Relaxed structures from a DFT study of one Ta atom on free-standing pristine monolayer 1T-HfS2

They can include metastable forms and reference structures, such as a clean host or a free molecule. Learned potentials proposed many of the starting structures, and made any amorphous part.

A slab (Hf16S32Ta, net moment 3 μB), relaxed in r2SCAN+rVV10:
49
Lattice="14.5334 0 0 -7.2667 12.5863 0 0 0 17" pbc="T T F"
S 6.371 12.068 6.608
S 0.897 2.622 6.729
S 4.561 2.634 6.721
S 8.177 2.637 6.729
S 6.372 5.764 6.73
S 4.548 8.914 6.741
S -4.55 12.052 6.732
S 2.723 12.07 6.743
S 11.814 2.623 6.756
S -0.907 5.772 6.771
S 2.719 5.774 6.754
S 9.992 5.771 6.77
S -2.724 8.918 6.771
S 0.905 8.915 6.773
S 8.177 8.926 6.755
S -0.909 12.058 6.755
Hf 2.741 1.584 8.098
Hf 9.956 1.612 8.13
Hf 6.374 7.823 8.127
Hf 4.564 11.029 8.077
Hf 13.624 1.485 8.176
Hf 6.348 1.562 8.192
Hf -2.713 4.704 8.187
Hf 0.904 4.687 8.189
Hf 4.525 4.721 8.19
Hf 8.184 4.728 8.206
Hf -4.556 7.889 8.187
Hf -0.922 7.865 8.222
Hf 2.715 7.86 8.206
Hf -2.761 11.031 8.188
Hf 0.896 11.009 8.204
Hf 8.095 11.06 8.189
S 4.544 0.539 9.619
S 8.174 0.536 9.617
S -0.908 3.618 9.628
S 2.738 3.668 9.616
S 6.356 3.672 9.617
S 9.99 3.661 9.634
S -2.737 6.813 9.634
S 0.914 6.809 9.635
S 4.549 6.812 9.615
S 8.163 6.824 9.636
S -4.587 9.993 9.631
S -0.914 9.975 9.635
S 2.774 9.995 9.602
S 1.055 0.616 9.706
S 11.702 0.552 9.716
S 6.324 9.856 9.716
Ta 6.395 12.082 10.392

A slab (Hf16S32Ta, net moment 3 μB), relaxed in r2SCAN+rVV10:
49
Lattice="14.5334 0 0 -7.2667 12.5863 0 0 0 17" pbc="T T F"
S 8.173 8.83 6.595
S -4.45 12.116 6.61
S 6.265 12.115 6.609
S 0.907 2.63 6.706
S 4.577 2.638 6.68
S 8.174 2.635 6.746
S 11.769 2.639 6.681
S 6.365 5.722 6.699
S 9.982 5.723 6.698
S -0.923 5.767 6.698
S 2.735 5.767 6.697
S -2.728 8.921 6.703
S 0.906 8.929 6.685
S 4.541 8.921 6.702
S -0.875 12.099 6.688
S 2.687 12.1 6.689
Hf -6.36 11.022 7.788
Hf 2.783 1.606 8.073
Hf 13.562 1.606 8.072
Hf 0.907 4.723 8.126
Hf 6.36 7.793 8.056
Hf 9.986 7.793 8.057
Hf -0.902 7.867 8.131
Hf 2.714 7.866 8.131
Hf -2.665 11.053 8.066
Hf 4.476 11.054 8.064
Hf 6.369 1.58 8.195
Hf 9.975 1.58 8.196
Hf -2.71 4.722 8.167
Hf 4.522 4.722 8.166
Hf 8.172 4.694 8.208
Hf 0.905 11.004 8.164
S 4.514 0.512 9.569
S 8.173 0.518 9.629
S 11.832 0.511 9.569
S 0.908 0.58 9.617
S -0.902 3.66 9.575
S 2.714 3.661 9.574
S 6.347 3.675 9.627
S 9.998 3.676 9.627
S -2.741 6.831 9.575
S 0.906 6.818 9.57
S 4.554 6.831 9.574
S 8.173 6.858 9.567
S -4.443 9.931 9.621
S 6.253 9.928 9.621
S -0.919 9.964 9.57
S 2.732 9.964 9.57
Ta 8.171 10.978 10.405

A slab (Hf16S32Ta, net moment 3 μB), relaxed in r2SCAN+rVV10:
49
Lattice="14.5334 0 0 -7.2667 12.5863 0 0 0 17" pbc="T T F"
S -4.596 12.096 6.609
S 0.881 2.645 6.732
S 8.134 2.661 6.728
S 11.749 2.657 6.72
S 9.939 5.788 6.726
S -2.77 8.933 6.738
S -0.947 12.093 6.737
S 6.324 12.076 6.729
S 4.493 2.643 6.755
S -0.943 5.793 6.754
S 2.683 5.792 6.77
S 6.317 5.791 6.768
S 0.872 8.937 6.771
S 4.499 8.94 6.77
S 8.132 8.946 6.754
S 2.685 12.08 6.753
Hf 6.352 1.633 8.126
Hf 13.567 1.606 8.099
Hf 9.938 7.843 8.127
Hf -2.786 11.048 8.072
Hf 2.684 1.505 8.188
Hf 9.96 1.583 8.19
Hf 0.873 4.703 8.189
Hf 4.492 4.721 8.187
Hf 8.126 4.748 8.205
Hf 11.784 4.742 8.189
Hf -0.938 7.88 8.201
Hf 2.694 7.88 8.219
Hf 6.328 7.908 8.185
Hf 0.881 11.032 8.203
Hf 4.535 11.048 8.19
Hf -6.323 11.081 8.176
S 8.137 0.558 9.614
S 11.764 0.561 9.617
S 2.684 3.642 9.633
S -0.963 3.691 9.618
S 6.32 3.682 9.634
S 9.953 3.694 9.616
S -2.773 6.835 9.613
S 0.862 6.833 9.634
S 4.513 6.835 9.632
S 8.146 6.847 9.632
S -1 10.016 9.598
S 2.689 9.997 9.634
S 6.364 10.014 9.628
S 0.714 0.631 9.707
S 4.614 0.57 9.713
S -4.549 9.886 9.711
Ta -4.618 12.11 10.391

A slab (Hf16S32Ta, net moment 3 μB), relaxed in r2SCAN+rVV10:
49
Lattice="14.5334 0 0 -7.2667 12.5863 0 0 0 17" pbc="T T F"
S 4.543 2.626 6.856
S 8.168 2.626 6.854
S 0.903 2.663 6.933
S 11.812 2.663 6.936
S -0.91 5.773 6.946
S 2.705 5.78 6.892
S 6.356 5.767 6.856
S 10.007 5.779 6.891
S -2.723 8.914 6.944
S 0.903 8.914 6.945
S 4.502 8.9 6.935
S 8.21 8.902 6.935
S -4.511 12.038 6.935
S -0.91 12.043 6.891
S 2.691 12.039 6.934
S 6.355 12.063 7.589
Hf 2.777 1.606 8.321
Hf 6.355 1.582 8.32
Hf 9.93 1.605 8.318
Hf 4.544 4.718 8.322
Hf 8.167 4.72 8.322
Hf 6.358 7.805 8.321
Hf -0.907 1.84 8.414
Hf 0.936 4.769 8.38
Hf 11.777 4.766 8.38
Hf 2.7 7.823 8.379
Hf 10.015 7.823 8.376
Hf -0.911 7.867 8.351
Hf -6.132 10.882 8.421
Hf 4.31 10.884 8.418
Hf -2.676 11.017 8.378
Hf 0.85 11.015 8.378
S 4.569 0.55 9.783
S 8.144 0.551 9.782
S 2.76 3.684 9.783
S 6.356 3.671 9.768
S 9.953 3.684 9.782
S -2.718 6.824 9.83
S 0.896 6.823 9.832
S 4.547 6.782 9.783
S 8.167 6.782 9.783
S -0.909 9.954 9.83
S 1.103 0.637 9.933
S 11.605 0.636 9.937
S -0.911 3.76 9.925
S 6.36 9.742 9.933
S -4.463 9.919 9.927
S 2.644 9.919 9.926
Ta 6.353 12.067 10.146

A slab (Hf16S32Ta, net moment 3 μB), relaxed in r2SCAN+rVV10:
49
Lattice="14.5334 0 0 -7.2667 12.5863 0 0 0 17" pbc="T T F"
S 6.463 11.694 6.326
S 8.21 8.228 6.482
S 4.515 8.686 6.714
S 2.675 12.202 6.845
S 0.882 8.939 6.911
S -2.733 8.979 6.923
S 6.322 5.522 7.075
S 10 5.531 7.059
S -1.011 12.151 7.065
S 8.143 2.565 7.163
S 2.654 5.606 7.177
S -0.893 5.719 7.178
S -4.765 12.409 7.303
S 4.369 2.568 7.393
S 11.995 2.691 7.435
Hf 8.408 10.377 7.521
S 0.636 2.444 7.726
Hf 4.627 10.935 7.825
Hf 6.38 7.74 8.218
Hf 10.045 7.712 8.305
Hf 2.743 7.895 8.323
Hf 0.953 11.03 8.339
Hf -0.909 7.912 8.394
Ta -0.001 0 8.5
Hf 10.001 1.584 8.494
Hf -2.738 11.004 8.506
Hf 8.172 4.676 8.605
Hf 6.309 1.559 8.66
Hf 4.519 4.694 8.677
Hf -2.782 4.876 8.694
Hf 0.883 4.849 8.781
Hf 2.635 1.654 9.175
S 6.627 10.144 9.273
Hf -1.144 2.211 9.479
S -4.731 9.897 9.566
S 2.893 10.021 9.606
S 12.028 0.179 9.697
S 8.156 6.87 9.822
S 4.608 6.983 9.822
S -0.88 10.024 9.837
S 8.274 0.438 9.934
S -2.736 7.058 9.94
S 0.941 7.066 9.924
S 6.381 3.65 10.089
S 9.996 3.61 10.076
S 4.588 0.386 10.154
S 2.748 3.902 10.286
S -0.949 4.36 10.517
S 0.8 0.894 10.674

A slab (Hf16S32Ta, net moment 3 μB), relaxed in r2SCAN+rVV10:
49
Lattice="14.5334 0 0 -7.2667 12.5863 0 0 0 17" pbc="T T F"
S 11.558 2.741 6.371
S 8.15 8.641 6.371
S 9.922 5.73 6.529
S 1.072 2.641 6.638
S 8.077 2.583 6.629
S 6.273 5.706 6.63
S -0.907 5.764 6.556
S 2.74 5.77 6.641
S -2.731 8.922 6.556
S 0.939 8.936 6.609
S 4.499 8.899 6.582
S 2.688 12.037 6.581
S -0.902 12.077 6.641
S -4.445 12.198 6.638
S 4.409 2.548 6.846
S 6.423 12.101 6.82
Hf -1.032 1.892 7.578
Hf -6.146 10.749 7.577
Hf -0.905 7.871 7.938
Hf 9.958 1.57 8.001
Hf 8.109 4.685 8.036
Hf 11.726 4.763 7.972
Hf 6.337 7.842 8.001
Hf 9.987 7.777 7.971
Hf 4.46 10.969 8.025
Hf 6.287 1.569 8.135
Hf 4.498 4.664 8.136
Hf 0.908 4.762 8.055
Hf 2.728 7.85 8.075
Hf -2.692 10.997 8.057
Hf 0.892 11.027 8.074
Hf 2.489 1.44 8.488
S -4.614 9.923 9.35
S 11.901 0.62 9.355
S -0.981 3.633 9.35
S 9.984 3.673 9.439
S -2.736 6.814 9.417
S 8.171 6.813 9.439
S 6.486 9.999 9.355
Ta 6.96 12.411 9.437
S 8.207 0.519 9.512
S 0.862 6.842 9.473
S 4.551 6.851 9.513
S -0.912 9.915 9.473
S 2.746 9.978 9.525
S 4.566 0.408 9.594
S 6.364 3.676 9.561
S 2.633 3.753 9.594
S 1.359 0.787 10.629
